Relaxed point defects in CuHg2InSe4 (Cm)

Each is one defect in a periodic cell, named by the atoms that it adds and removes. Nearby atoms may have rearranged, and its site needn't be the most stable one. Unless it was free, the lattice is the bulk crystal's, which may come from another functional.

Hg in place of one Cu atom (Cu5Hg13In6Se24, charge -1), relaxed in r2SCAN+rVV10:
48
Lattice="4.4582 -6.2945 6.46 4.4582 6.2945 6.46 -11.2025 -6.2945 6.376" pbc="T T T"
In -1.672 -2.095 2.91
Se -1.586 -4.195 4.548
Se -1.709 -0.022 4.645
Se -5.399 -4.18 5.331
Se 2.363 -2.106 5.344
Hg 0.879 -4.359 5.514
Se 2.321 2.075 5.503
Hg 0.748 -0.069 5.596
Cu -3.24 -4.258 6.342
Cu -3.358 0.015 6.498
Cu 4.462 2.283 6.612
Se -3.001 -2.162 7.49
Se -3.117 -6.281 7.623
Se 4.67 4.42 7.639
Se 4.721 0.146 7.693
Se -7.324 -6.5 8.211
Se 0.507 -4.218 8.251
Se 0.43 0.001 8.324
Se 4.837 -3.529 8.357
Hg -8.967 -8.621 9.128
Hg -0.954 -6.306 9.177
In -4.899 -2.244 9.222
Hg -0.96 -2.132 9.215
Hg -1.105 2.1 9.205
Hg -8.579 -4.55 9.335
In -5.017 -6.262 9.37
In 2.776 -0.028 9.408
In 2.712 -4.153 9.583
Se -4.851 -0.296 10.902
Se -4.948 -8.297 11.019
Se -5.108 -4.209 11.025
Se 2.588 -2.016 11.189
Se -0.984 -6.244 11.761
Se -1.05 -2.178 11.795
Se 6.803 -0.21 11.848
Hg -2.488 0.038 11.933
Hg -2.521 -8.345 12.048
Hg -2.691 -4.227 12.023
Hg 5.073 -2.215 11.973
Hg -6.765 -10.839 12.066
Cu -6.664 -8.169 12.805
Cu 0.994 -2.128 13.04
Se 1.177 -4.212 14.205
Se -2.844 -8.583 14.719
Se -2.972 -4.344 14.709
Se 4.895 -2.151 14.762
Hg -4.343 -6.554 15.636
In -0.741 -4.299 16.034

Hg in place of one Cu atom (Cu5Hg13In6Se24, atomic moments summing to 0.7 μB), relaxed in r2SCAN+rVV10:
48
Lattice="4.4582 -6.2945 6.46 4.4582 6.2945 6.46 -11.2025 -6.2945 6.376" pbc="T T T"
In -1.669 -2.118 2.929
Se -1.662 -4.213 4.582
Se -1.674 -0.055 4.656
Se -5.394 -4.158 5.274
Se 2.336 -2.146 5.33
Se 2.376 2.075 5.441
Hg 0.799 -4.329 5.513
Hg 0.795 -0.024 5.619
Cu -3.302 -4.227 6.442
Cu -3.358 -0.004 6.461
Cu 4.475 2.225 6.63
Se -3.091 -2.126 7.557
Se 4.676 0.053 7.601
Se 4.655 4.366 7.619
Se -3.153 -6.287 7.651
Se -7.299 -6.516 8.221
Se 0.494 -4.224 8.251
Se 0.441 -0.012 8.312
Se 4.841 -3.587 8.397
Hg -8.998 -8.567 9.123
Hg -1.016 2.131 9.148
Hg -0.998 -6.295 9.175
Hg -0.997 -2.146 9.162
Hg -8.425 -4.463 9.274
In -4.956 -2.166 9.349
In -5.022 -6.302 9.441
In 2.78 -0.017 9.394
In 2.668 -4.19 9.607
Se -4.884 -0.064 10.942
Se -4.99 -8.424 11.042
Se -5.077 -4.203 11.069
Se 2.637 -2.018 11.159
Se -1.031 -2.135 11.748
Se -1.003 -6.265 11.758
Se 6.765 -0.165 11.774
Hg -2.536 -8.376 12.046
Hg 5.096 -2.287 11.99
Hg -2.466 0.06 11.974
Hg -2.627 -4.2 12.062
Hg -6.845 -11.092 12.372
Cu -6.74 -8.388 12.82
Cu 1.02 -2.081 12.979
Se 1.31 -4.193 14.065
Se -2.847 -8.492 14.733
Se 4.924 -2.088 14.733
Se -2.926 -4.295 14.756
Hg -4.421 -6.446 15.56
In -0.579 -4.236 15.828

Hg in place of one Cu atom (Cu11Hg25In12Se48, charge +1), relaxed in r2SCAN+rVV10:
96
Lattice="6.7444 0 -12.836 3.3722 12.589 -6.418 15.6607 0 0.0841" pbc="T T T"
Se 10.361 10.29 -17.857
Se 21.779 10.508 -17.276
Hg 20.302 8.388 -16.45
Hg 12.637 10.468 -16.428
In 16.28 8.385 -16.162
In 24.052 10.46 -16.071
Se 8.479 4.195 -14.583
Se 16.31 6.293 -14.514
Se 8.483 8.36 -14.548
Se 16.294 10.489 -14.523
Se 20.365 4.237 -13.871
Se 12.528 6.293 -13.895
Se 20.355 8.406 -13.861
Se 12.499 10.488 -13.854
Hg 10.956 4.221 -13.636
Hg 18.795 6.328 -13.582
Hg 10.977 8.374 -13.616
Hg 18.795 10.492 -13.62
Hg 18.73 2.258 -13.549
Cu 6.796 4.292 -12.791
Cu 6.79 8.415 -12.78
Cu 14.609 2.109 -12.707
Cu 14.618 6.295 -12.708
Cu 14.611 10.491 -12.705
Hg 22.274 0.004 -12.617
Se 14.756 0.002 -11.558
Se 6.953 6.341 -11.583
Se 6.981 10.501 -11.619
Se 14.783 4.2 -11.544
Se 14.769 8.392 -11.55
Se 6.987 2.309 -11.441
Se 10.58 0.004 -10.941
Se 18.406 2.086 -10.859
Se 10.607 4.236 -10.927
Se 18.419 6.284 -10.885
Se 10.581 8.389 -10.921
Se 18.432 10.434 -10.902
Hg 9.1 6.309 -10.065
Hg 9.123 10.497 -10.083
Hg 16.884 0.004 -10.024
Hg 9.261 2.128 -10.01
Hg 16.929 4.206 -10.031
Hg 16.909 8.361 -10.044
In 12.882 8.384 -9.756
In 20.749 10.461 -9.768
In 12.891 0.001 -9.743
In 20.68 2.13 -9.654
In 12.907 4.205 -9.744
In 20.719 6.298 -9.722
Se 5.107 8.395 -8.164
Se 5.12 0 -8.148
Se 12.921 2.1 -8.104
Se 5.11 4.229 -8.13
Se 12.937 6.296 -8.097
Se 12.903 10.478 -8.111
Se 9.155 6.297 -7.478
Se 16.993 8.355 -7.453
Se 9.149 10.452 -7.488
Se 16.971 0.001 -7.434
Se 9.126 2.105 -7.435
Se 16.98 4.186 -7.442
Hg 7.599 0.002 -7.176
Hg 15.423 2.098 -7.202
Hg 7.603 4.218 -7.197
Hg 15.421 6.266 -7.164
Hg 7.586 8.37 -7.219
Hg 15.356 10.333 -7.129
Cu 3.421 0.006 -6.368
Cu 3.418 4.183 -6.364
Cu 3.422 8.309 -6.371
Cu 11.239 2.103 -6.287
Cu 11.245 6.299 -6.291
Cu 11.236 10.485 -6.289
Se 3.608 2.096 -5.201
Se 3.58 6.256 -5.166
Se 11.42 0.002 -5.136
Se 11.397 4.201 -5.132
Se 11.412 8.393 -5.126
Se 7.235 0.002 -4.475
Se 15.059 2.158 -4.483
Se 7.208 4.206 -4.503
Se 15.046 6.308 -4.468
Se 7.235 8.358 -4.51
Hg 13.685 0.001 -3.764
Hg 5.751 2.098 -3.664
Hg 13.536 4.232 -3.625
Hg 5.726 6.287 -3.646
In 17.376 2.129 -3.35
In 9.557 0.001 -3.327
In 9.51 4.206 -3.338
In 17.346 6.293 -3.305
Se 1.858 0 -1.852
Se 9.532 2.111 -1.693
Se 13.299 0 -1.177
Se 5.777 2.14 -1.069
Hg 4.333 0.002 -0.79

Hg in place of one Cu atom (Cu5Hg13In6Se24, charge +1), relaxed in HSE06:
48
Lattice="4.4582 -6.2945 6.46 4.4582 6.2945 6.46 -11.2025 -6.2945 6.376" pbc="T T T"
In -1.724 -2.118 3.078
Se -1.647 -4.219 4.651
Se -1.608 -0.003 4.653
Se -5.456 -4.149 5.243
Se 2.357 -2.083 5.336
Se 2.357 2.096 5.341
Hg 0.761 -4.079 5.713
Hg 0.827 0.007 5.688
Cu -3.354 -0.007 6.432
Hg 4.355 -6.299 6.493
Cu -3.352 -4.213 6.454
Se -3.139 -2.106 7.62
Se -3.2 -6.302 7.653
Se 4.676 -0.005 7.696
Se 4.689 -4.055 7.842
Se 4.69 4.049 7.841
Se -7.362 -6.287 8.268
Se 0.497 0.004 8.347
Se 0.459 -4.215 8.357
Hg -1.015 -2.077 9.131
Hg -1.009 2.093 9.129
Hg -8.725 -8.393 9.159
Hg -1.081 -6.289 9.157
Hg -8.725 -4.179 9.165
In -5.055 -6.298 9.432
In -5.004 -2.13 9.375
In 2.733 -4.187 9.537
In 2.815 -0.006 9.469
Se -4.853 -0.002 10.949
Se -5.005 -8.402 11.035
Se -5.006 -4.192 11.035
Se 2.808 -2.083 11.112
Se 6.567 0.008 11.629
Se -1.029 -6.286 11.727
Se -1.005 -2.126 11.704
Hg -2.555 -8.375 12.016
Hg -2.556 -4.196 12.019
Hg -2.402 0.014 12.081
Hg 5.218 -2.199 12.168
Cu -6.716 -8.356 12.837
Cu -6.711 -4.244 12.841
Cu 1.099 -2.101 12.914
Se 1.322 -4.201 14.082
Se -2.862 -8.4 14.712
Se -2.862 -4.179 14.715
Se 4.92 -2.067 14.814
Hg -4.301 -6.289 15.441
In -0.544 -4.173 15.835

Hg in place of one Cu atom (Cu5Hg13In6Se24, atomic moments summing to 0.6 μB), loosely relaxed in HSE06:
48
Lattice="4.4582 -6.2945 6.46 4.4582 6.2945 6.46 -11.2025 -6.2945 6.376" pbc="T T T"
In -1.704 -2.126 3.107
Se -1.647 -4.235 4.668
Se -1.602 -0.005 4.666
Se -5.464 -4.154 5.232
Se 2.358 -2.093 5.318
Se 2.357 2.095 5.328
Hg 0.766 -4.094 5.722
Hg 0.828 0 5.703
Cu -3.364 -4.224 6.447
Cu -3.364 -0.012 6.42
Se -3.217 -6.306 7.646
Se -3.12 -2.115 7.58
Se 4.68 -0.011 7.668
Se 4.669 -4.07 7.824
Se 4.674 4.053 7.822
Se -7.357 -6.294 8.276
Se 0.478 -4.225 8.366
Se 0.522 -0.002 8.361
Hg -8.733 -8.411 9.13
Hg -1.089 -6.294 9.141
Hg -8.741 -4.181 9.141
Hg -1.011 -2.086 9.117
Hg -1.003 2.091 9.111
In -4.959 -2.135 9.397
In -5.05 -6.304 9.472
In 2.853 -0.007 9.484
In 2.75 -4.18 9.57
Se -5.01 -8.412 11.048
Se -5.01 -4.194 11.05
Se -4.864 -0.007 10.955
Se 2.805 -2.069 11.13
Se 6.593 0.001 11.627
Se -1.036 -6.287 11.717
Se -1.015 -2.124 11.698
Hg -2.571 -8.378 12.035
Hg -2.574 -4.193 12.046
Hg -2.438 0.015 12.089
Hg 5.22 -2.195 12.176
Cu -6.718 -8.373 12.837
Cu -6.712 -4.235 12.843
Cu 1.084 -2.096 12.908
Hg 8.847 -0.009 12.923
Se 1.342 -4.202 14.038
Se -2.835 -8.414 14.724
Se -2.836 -4.191 14.732
Se 4.94 -2.065 14.823
Hg -4.289 -6.307 15.426
In -0.496 -4.179 15.853

Hg in place of one Cu atom (Cu5Hg13In6Se24, charge -1), relaxed in HSE06:
48
Lattice="4.4582 -6.2945 6.46 4.4582 6.2945 6.46 -11.2025 -6.2945 6.376" pbc="T T T"
In -1.664 -2.109 2.953
Se -1.58 -4.203 4.573
Se -1.664 -0.043 4.669
Se -5.457 -4.186 5.256
Se 2.331 -2.113 5.284
Se 2.326 2.069 5.404
Hg 0.871 -4.31 5.594
Hg 0.787 -0.038 5.681
Cu -3.298 -4.256 6.346
Cu -3.386 0.019 6.507
Cu 4.423 2.271 6.645
Se -3.049 -2.164 7.518
Se -3.134 -6.29 7.627
Se 4.682 0.123 7.727
Se 4.635 4.417 7.661
Se -7.284 -6.465 8.244
Se 4.768 -3.689 8.231
Se 0.518 -4.233 8.295
Se 0.443 0.008 8.356
Hg -8.965 -8.563 9.076
Hg -0.981 -6.33 9.122
Hg -0.99 -2.144 9.132
Hg -1.108 2.129 9.133
Hg -8.578 -4.448 9.223
In -4.889 -2.26 9.288
In -4.979 -6.274 9.409
In 2.775 -0.02 9.449
In 2.715 -4.193 9.621
Se -4.81 -0.318 10.936
Se -4.931 -8.283 11.039
Se -5.045 -4.229 11.026
Se 2.666 -2.045 11.177
Se -1.008 -6.277 11.696
Se -1.017 -2.174 11.704
Se 6.773 -0.163 11.787
Hg -6.757 -10.874 12.029
Hg -2.61 -4.22 12.044
Hg 5.129 -2.214 12.003
Hg -2.467 -0.002 12.005
Hg -2.525 -8.365 12.102
Cu -6.715 -8.167 12.802
Cu 1.008 -2.155 13.041
Se 1.122 -4.227 14.259
Se -2.965 -4.291 14.686
Se -2.823 -8.51 14.754
Se 4.926 -2.146 14.76
Hg -4.341 -6.446 15.589
In -0.776 -4.307 16.101

One Hg vacancy (Cu6Hg11In6Se24), relaxed in r2SCAN+rVV10:
47
Lattice="4.4582 -6.2945 6.46 4.4582 6.2945 6.46 -11.2025 -6.2945 6.376" pbc="T T T"
Cu -0.034 -0.002 0.079
In -1.721 -2 3.096
Se -1.619 -4.217 4.624
Se -1.388 -0.001 4.74
Se -5.43 -4.198 5.167
Se 2.219 -1.933 5.486
Se 2.216 1.919 5.483
Hg 0.861 -4.158 5.703
Cu -3.247 0.011 6.32
Cu -3.357 -4.164 6.411
Cu 4.327 -2.074 6.486
Cu 4.327 2.085 6.477
Se -3.236 -6.291 7.615
Se -3.138 -2.067 7.62
Se 4.639 -4.185 7.715
Se 4.755 0.006 7.703
Se 4.639 4.18 7.719
Se 0.643 0.003 7.859
Se -7.43 -6.298 8.294
Se 0.427 -4.221 8.373
Hg -0.829 -1.851 9.027
Hg -0.84 1.854 9.026
Hg -1.136 -6.288 9.197
Hg -8.934 -8.357 9.312
Hg -8.937 -4.242 9.31
In -5.119 -6.297 9.435
In -5.02 -2.102 9.422
In 2.731 -0.004 9.394
In 2.74 -4.297 9.557
Se -5.041 -8.393 11.084
Se -5.035 -4.197 11.082
Se 2.853 -2.076 11.084
Se -5 -0.001 11.069
Se -0.976 -2.094 11.624
Se -0.997 -6.297 11.777
Se 6.847 0.001 11.765
Hg -2.548 -4.173 12.042
Hg -2.554 -8.418 12.052
Hg -2.514 0.002 12.086
Hg 5.34 -2.144 12.176
Cu 1.102 -2.113 12.85
Se 1.318 -4.204 14.079
Se -2.895 -8.5 14.765
Se -2.896 -4.096 14.758
Se 4.881 -2.07 14.836
Hg -4.218 -6.298 15.528
In -0.566 -4.196 15.882

One Hg vacancy (Cu6Hg11In6Se24, charge +2), relaxed in r2SCAN+rVV10:
47
Lattice="4.4582 -6.2945 6.46 4.4582 6.2945 6.46 -11.2025 -6.2945 6.376" pbc="T T T"
In -1.73 -2.177 2.963
Se -1.714 -4.257 4.663
Se -1.436 -0.139 4.702
Se -5.368 -4.105 5.182
Se 2.371 -2.194 5.327
Se 2.489 2.166 5.298
Hg 0.778 -4.242 5.355
Hg 1.021 0.072 5.675
Cu 4.43 -6.291 6.519
Cu 4.422 -2.098 6.532
Cu -3.448 -4.267 6.623
Se -3.21 -2.009 7.549
Se 4.499 -4.195 7.748
Se 4.67 0.006 7.698
Se 4.686 4.185 7.685
Se -3.007 -6.28 7.77
Se -7.397 -6.189 8.314
Se 0.477 -0.19 8.312
Se 0.355 -8.205 8.487
Hg -0.815 2.075 8.945
Se 0.104 -4.717 9.034
Hg -8.775 -8.365 9.083
Hg -8.936 -4.075 9.081
Hg -1.127 -2.227 9.216
In -5.006 -6.165 9.342
In -5.041 -2.042 9.435
In 2.773 -0.092 9.501
In 2.661 -4.304 9.648
Se -5.125 -8.309 11.021
Se -0.61 -5.991 10.984
Se -4.881 -4.128 11.065
Se -5.04 0.079 11.078
Se 2.845 -2.143 11.176
Se -1.024 -1.935 11.809
Se 6.795 -0.031 11.838
Hg -2.76 -8.698 11.972
Hg -2.313 -4.292 12.003
Hg -2.575 0.15 12.09
Hg 5.248 -2.175 12.379
Cu 1.095 -6.196 12.707
Cu -6.624 -4.193 12.83
Cu 1.074 -2 12.944
Se 1.297 -4.154 14.076
Se -2.907 -4.213 14.628
Se -2.87 -8.316 14.655
Hg -4.358 -6.284 15.616
In -0.625 -4.153 15.845

One Hg vacancy (Cu6Hg11In6Se24, charge +1, atomic moments summing to 0.8 μB), loosely relaxed in r2SCAN+rVV10:
47
Lattice="4.4582 -6.2945 6.46 4.4582 6.2945 6.46 -11.2025 -6.2945 6.376" pbc="T T T"
Cu 0.017 -0.011 0.032
In -1.702 -2.181 2.934
Se -1.581 -0.079 4.637
Se -1.737 -4.23 4.669
Se -5.389 -4.062 5.181
Se 2.471 2.057 5.296
Se 2.303 -2.262 5.353
Hg 0.921 -0.024 5.499
Hg 0.724 -4.389 5.554
Cu 4.405 -2.095 6.504
Cu -3.434 -4.252 6.607
Cu -2.963 0.078 6.612
Se -3.205 -2.052 7.613
Se 4.682 4.166 7.645
Se -3.12 -6.312 7.657
Se 4.554 -4.204 7.686
Se 4.643 -0.001 7.657
Se 0.494 -0.028 8.238
Se -7.434 -6.282 8.303
Se 0.185 -4.364 8.658
Hg -0.841 2.214 8.962
Hg -8.843 -8.479 9.118
Hg -8.937 -4.134 9.092
Hg -1.12 -1.902 9.266
In -5.06 -6.192 9.35
In 2.698 -4.256 9.524
In -5.064 -2.129 9.454
In 2.776 -0.036 9.465
Se -0.73 -5.914 10.216
Se -5.175 -8.368 10.989
Se -5.036 0.036 11.045
Se -4.868 -4.194 11.08
Se 2.857 -2.124 11.102
Se -1.078 -1.947 11.842
Se 6.846 -0.064 11.757
Hg -2.086 -4.471 11.854
Hg -2.866 -8.755 12.086
Hg -2.587 0.202 12.09
Hg 5.308 -2.227 12.209
Cu -6.611 -4.213 12.8
Cu 1.077 -1.992 12.814
Se 1.298 -4.108 14.08
Se -2.869 -4.232 14.442
Se -2.911 -8.331 14.714
Se 4.901 -1.877 14.797
Hg -4.402 -6.17 15.547
In -0.662 -4.212 15.799

One Hg vacancy (Cu6Hg11In6Se24), relaxed in HSE06:
47
Lattice="4.4582 -6.2945 6.46 4.4582 6.2945 6.46 -11.2025 -6.2945 6.376" pbc="T T T"
In -1.726 -2.112 3.021
Se -1.567 0.004 4.643
Se -1.594 -4.187 4.671
Se -5.518 -4.216 5.202
Se 2.357 -2.13 5.292
Se 2.358 2.145 5.294
Hg 0.897 0.007 5.63
Hg 0.841 -4.175 5.95
Cu -3.484 -4.29 6.449
Cu 4.415 -6.298 6.464
Se -3.166 -2.105 7.62
Se -3.049 -6.295 7.725
Se 4.603 -4.187 7.68
Se 4.656 -0.002 7.697
Se 4.601 4.183 7.68
Se 0.515 0.005 8.332
Se -7.4 -6.296 8.359
Se 0.346 -8.149 8.521
Se 0.346 -4.431 8.522
Hg -0.878 -2.172 9.04
Hg -0.881 2.182 9.042
Hg -8.938 -8.45 9.092
Hg -8.936 -4.143 9.093
In -5.002 -6.3 9.368
In -5.044 -2.129 9.437
In 2.732 -4.178 9.479
In 2.837 0.003 9.534
Se -4.92 -8.376 11.047
Se -4.924 -4.217 11.044
Se -5.011 -0.002 11.035
Se 2.862 -2.101 11.13
Se -0.851 -6.296 11.206
Se -1.059 -2.081 11.661
Se 6.753 0.006 11.764
Hg -2.38 -8.193 12.07
Hg -2.385 -4.388 12.055
Hg -2.614 0.002 12.2
Hg 5.294 -2.102 12.403
Cu -6.701 -8.376 12.817
Cu 0.871 -6.294 12.821
Cu -6.702 -4.219 12.817
Cu 0.972 -2.009 12.915
Se 1.289 -4.191 14.081
Se -2.876 -8.389 14.697
Se -2.875 -4.199 14.691
Hg -4.401 -6.288 15.579
In -0.588 -4.17 15.899

One Hg vacancy (Cu6Hg11In6Se24, charge -1, atomic moments summing to 0.8 μB), relaxed in HSE06:
47
Lattice="4.4582 -6.2945 6.46 4.4582 6.2945 6.46 -11.2025 -6.2945 6.376" pbc="T T T"
In -1.74 -2.118 3.021
Se -1.57 0.005 4.646
Se -1.589 -4.19 4.674
Se -5.525 -4.216 5.225
Se 2.363 -2.125 5.295
Se 2.36 2.143 5.298
Hg 0.884 0.009 5.666
Hg 0.844 -4.154 5.973
Cu 4.42 -6.296 6.46
Cu -3.452 -4.302 6.465
Se -3.179 -2.101 7.626
Se 4.607 -4.189 7.694
Se 4.668 -0.001 7.709
Se 4.606 4.189 7.694
Se -3.026 -6.292 7.772
Se -7.396 -6.292 8.347
Se 0.502 0.001 8.358
Se 0.347 -8.161 8.523
Se 0.348 -4.429 8.525
Hg -8.91 -8.443 9.09
Hg -8.912 -4.143 9.093
Hg -0.929 -2.188 9.077
Hg -0.929 2.188 9.074
In -5.006 -6.297 9.361
In -5.048 -2.127 9.428
In 2.719 -4.171 9.481
In 2.825 0.002 9.529
Se -4.938 -8.379 11.041
Se -4.941 -4.211 11.041
Se -5.017 -0.003 11.029
Se 2.865 -2.098 11.135
Se -0.892 -6.297 11.216
Se -1.066 -2.08 11.687
Se 6.742 0.01 11.769
Hg -2.381 -8.216 12.03
Hg -2.386 -4.373 12.01
Hg -2.59 -0.002 12.156
Hg 5.295 -2.115 12.425
Cu -6.691 -8.377 12.829
Cu 0.879 -6.292 12.81
Cu -6.696 -4.214 12.834
Cu 1.006 -1.992 12.935
Se 1.278 -4.194 14.085
Se -2.881 -8.383 14.692
Se -2.876 -4.197 14.684
Hg -4.367 -6.283 15.583
In -0.589 -4.174 15.891

One Hg vacancy (Cu6Hg11In6Se24, charge -2), relaxed in HSE06:
47
Lattice="4.4582 -6.2945 6.46 4.4582 6.2945 6.46 -11.2025 -6.2945 6.376" pbc="T T T"
In -1.74 -2.126 3.023
Se -1.573 0 4.641
Se -1.586 -4.194 4.675
Se -5.505 -4.205 5.249
Se 2.352 -2.116 5.286
Se 2.351 2.132 5.288
Hg 0.862 0.007 5.712
Hg 0.838 -4.149 5.971
Cu -3.384 -4.306 6.49
Se -3.189 -2.087 7.613
Se 4.611 -4.193 7.702
Se 4.661 -0.003 7.714
Se 4.612 4.189 7.702
Se -2.995 -6.296 7.786
Se -7.379 -6.29 8.317
Se 0.488 0.002 8.382
Se 0.36 -8.169 8.517
Se 0.358 -4.421 8.518
Hg -8.874 -8.424 9.074
Hg -8.876 -4.155 9.076
Hg -1.003 -2.203 9.099
Hg -1.005 2.207 9.101
In -4.974 -6.299 9.332
In -5.038 -2.126 9.408
In 2.719 -4.169 9.484
In 2.81 -0.001 9.529
Se -4.961 -8.384 11.033
Se -4.966 -4.208 11.032
Se -5.022 -0.003 11.024
Se 2.869 -2.099 11.135
Se -0.923 -6.292 11.209
Se -1.048 -2.087 11.707
Se 6.736 0.008 11.764
Hg -2.384 -8.232 11.979
Hg -2.392 -4.353 11.966
Hg -2.556 0.001 12.087
Hg 5.291 -2.124 12.425
Cu -6.706 -8.383 12.83
Cu 0.896 -6.294 12.77
Cu -6.711 -4.212 12.834
Cu 8.876 -0.003 12.914
Cu 1.071 -1.994 12.952
Se 1.269 -4.21 14.076
Se -2.884 -8.378 14.679
Se -2.882 -4.2 14.675
Hg -4.357 -6.284 15.577
In -0.581 -4.175 15.87

One Hg vacancy (Cu6Hg11In6Se24, charge +2), loosely relaxed in HSE06:
47
Lattice="4.4582 -6.2945 6.46 4.4582 6.2945 6.46 -11.2025 -6.2945 6.376" pbc="T T T"
In -1.7 -2.213 2.938
Se -1.675 -4.262 4.635
Se -1.668 -0.122 4.652
Se -5.337 -4.203 5.204
Se 2.302 -2.228 5.239
Se 2.404 1.988 5.211
Hg 0.817 -4.358 5.395
Hg 0.852 -0.078 5.513
Cu 4.383 -2.136 6.487
Cu 4.447 2.062 6.521
Cu 4.43 6.252 6.493
Cu -3.333 -4.176 6.577
Cu -2.897 0.064 6.725
Se 4.441 -4.238 7.703
Se -3.188 -2.059 7.731
Se 4.64 -0.043 7.665
Se 4.679 4.157 7.688
Se -2.952 -6.169 7.936
Se 0.556 0.062 8.225
Se 0.468 -8.149 8.34
Se -7.371 -6.3 8.294
Se 0.144 -4.253 8.454
Hg -8.755 -8.537 9.004
Hg -9.048 -4.19 9.028
Hg -0.779 2.274 9.031
Hg -1.007 -1.8 9.181
In -5.12 -6.248 9.508
In -5.1 -2.065 9.457
In 2.815 -0.073 9.472
In 2.638 -4.317 9.581
Se -1.344 -5.648 9.662
Se -5.041 -8.411 11.062
Se -5.027 -4.159 11.097
Se 2.908 -2.154 11.085
Se -4.985 0.022 11.09
Se 6.815 -0.111 11.694
Hg -2.513 -3.92 11.786
Se -0.851 -1.952 11.774
Hg -2.532 0.058 12.084
Hg -2.745 -8.887 12.219
Hg 5.367 -2.276 12.252
Cu 1.297 -2.091 12.929
Se 1.361 -4.119 14.205
Se -2.791 -4.293 14.508
Se -2.948 -8.389 14.767
Hg -4.41 -6.204 15.499
In -0.601 -4.22 15.87

One Hg vacancy (Cu6Hg11In6Se24, charge +1, atomic moments summing to 0.8 μB), relaxed in HSE06:
47
Lattice="4.4582 -6.2945 6.46 4.4582 6.2945 6.46 -11.2025 -6.2945 6.376" pbc="T T T"
Cu 0 -0.012 0.025
In -1.694 -2.183 2.934
Se -1.716 -4.236 4.637
Se -1.563 -0.095 4.62
Se -5.427 -4.083 5.151
Se 2.426 2.061 5.249
Se 2.286 -2.249 5.295
Hg 0.732 -4.367 5.506
Hg 0.923 -0.032 5.552
Cu 4.398 -2.104 6.493
Cu -3.449 -4.265 6.597
Cu -2.979 0.046 6.587
Se -3.198 -2.079 7.646
Se -3.16 -6.324 7.665
Se 4.526 -4.207 7.715
Se 4.64 -0.001 7.668
Se 4.673 4.158 7.656
Se -7.424 -6.271 8.309
Se 0.5 -0.021 8.262
Se 0.445 -8.171 8.367
Se 0.203 -4.338 8.707
Hg -0.836 2.22 8.946
Hg -8.848 -8.455 9.071
Hg -8.956 -4.127 9.058
Hg -1.109 -1.904 9.236
In -5.071 -6.193 9.377
In -5.042 -2.122 9.462
In 2.792 -0.043 9.467
In 2.706 -4.255 9.563
Se -0.835 -5.855 10.182
Se -5.13 -8.375 10.979
Se -5.013 0.034 11.034
Se -4.84 -4.194 11.06
Se 2.894 -2.115 11.1
Se 6.805 -0.061 11.73
Se -1.07 -1.93 11.809
Hg -2.077 -4.415 11.908
Hg -2.861 -8.764 12.143
Hg -2.584 0.191 12.122
Hg 5.324 -2.223 12.262
Cu -6.626 -4.22 12.771
Cu 1.081 -2.009 12.814
Se 1.307 -4.13 14.092
Se -2.839 -4.239 14.479
Se -2.901 -8.334 14.739
Hg -4.41 -6.194 15.526
In -0.62 -4.212 15.812

One In vacancy (Cu6Hg12In5Se24, charge -1), relaxed in r2SCAN+rVV10:
47
Lattice="4.4582 -6.2945 6.46 4.4582 6.2945 6.46 -11.2025 -6.2945 6.376" pbc="T T T"
In -1.662 -2.095 3.018
Se -1.643 -4.192 4.659
Se -1.599 -0.005 4.689
Se 2.428 -2.133 5.243
Se 2.421 2.12 5.231
Se -5.506 -4.181 5.288
Hg 0.935 -0.009 5.601
Hg 0.825 -4.153 5.688
Cu -3.44 -4.237 6.446
Se -3.375 -6.29 7.641
Se 4.679 -4.217 7.665
Se -3.178 -2.114 7.652
Se 4.649 0.003 7.656
Se 4.681 4.201 7.668
Se 0.488 0.002 8.307
Se 0.464 -4.24 8.374
Se -6.964 -6.3 8.535
Hg -8.701 -4.403 8.948
Hg -8.703 -8.197 8.96
Hg -1.314 -6.283 9.095
Hg -0.999 -2.098 9.159
Hg -0.993 2.108 9.16
In 2.796 -4.213 9.479
In -5.059 -2.176 9.513
In 2.789 -0.006 9.486
Se -5.033 -8.316 10.999
Se -5.027 -4.283 10.997
Se 2.822 -2.113 11.117
Se -4.951 -0.003 11.081
Se -0.992 -6.296 11.708
Se -1.04 -2.109 11.744
Se 6.805 -0.003 11.781
Hg -2.678 -8.359 12.014
Hg -2.671 -4.221 12.009
Hg 5.291 -2.155 12.152
Hg -2.606 -0.003 12.415
Cu -6.636 -8.422 12.788
Cu -6.644 -4.174 12.774
Cu -6.723 -0.01 12.809
Cu 1.034 -6.288 12.929
Cu 1.03 -2.042 12.902
Se 1.284 -4.171 14.11
Se -2.884 -8.384 14.742
Se -2.878 -4.208 14.739
Se 4.921 -2.045 14.835
Hg -4.389 -6.292 15.565
In -0.596 -4.128 15.973

One In vacancy (Cu6Hg12In5Se24, charge +1), loosely relaxed in r2SCAN+rVV10:
47
Lattice="4.4582 -6.2945 6.46 4.4582 6.2945 6.46 -11.2025 -6.2945 6.376" pbc="T T T"
In -1.697 -2.114 3.046
Se -1.605 -4.204 4.691
Se -1.697 -0.002 4.671
Se 2.418 -2.017 5.335
Se 2.42 2.022 5.334
Se -5.469 -4.201 5.379
Hg 0.882 -4.164 5.668
Hg 0.732 0.003 5.674
Cu 4.451 -6.291 6.472
Cu -3.338 -4.186 6.472
Se -3.16 -6.299 7.639
Se 4.627 -4.2 7.648
Se -3.161 -2.085 7.65
Se 4.668 0.005 7.701
Se 4.626 4.212 7.662
Se 0.469 -4.14 8.334
Se 0.485 0 8.361
Hg -0.954 -6.3 9.087
Hg -9.071 -8.679 9.219
Hg -9.077 -3.912 9.218
Hg -1.041 -2.066 9.233
Hg -1.04 2.07 9.233
In -5.095 -2.076 9.388
Se -4.712 -6.301 9.531
In 2.762 -4.194 9.498
In 2.799 -0.007 9.504
Se -5.061 -8.544 11.06
Se -5.078 -4.04 11.065
Se 2.851 -2.102 11.148
Se -5.046 -0.003 11.068
Se -1.027 -6.289 11.697
Se 6.844 0.001 11.734
Se -1.01 -2.095 11.841
Hg -2.523 0 11.755
Hg -2.605 -8.372 11.906
Hg -2.62 -4.213 11.894
Hg 5.339 -2.127 12.12
Cu -6.669 -8.379 12.87
Cu 1.043 -6.289 12.926
Cu -6.673 -4.191 12.884
Cu 1.123 -2.112 12.928
Se 1.298 -4.207 14.117
Se -2.912 -8.445 14.644
Se -2.907 -4.14 14.64
Se 4.933 -2.159 14.789
Hg -4.288 -6.29 15.504
In -0.635 -4.228 15.853
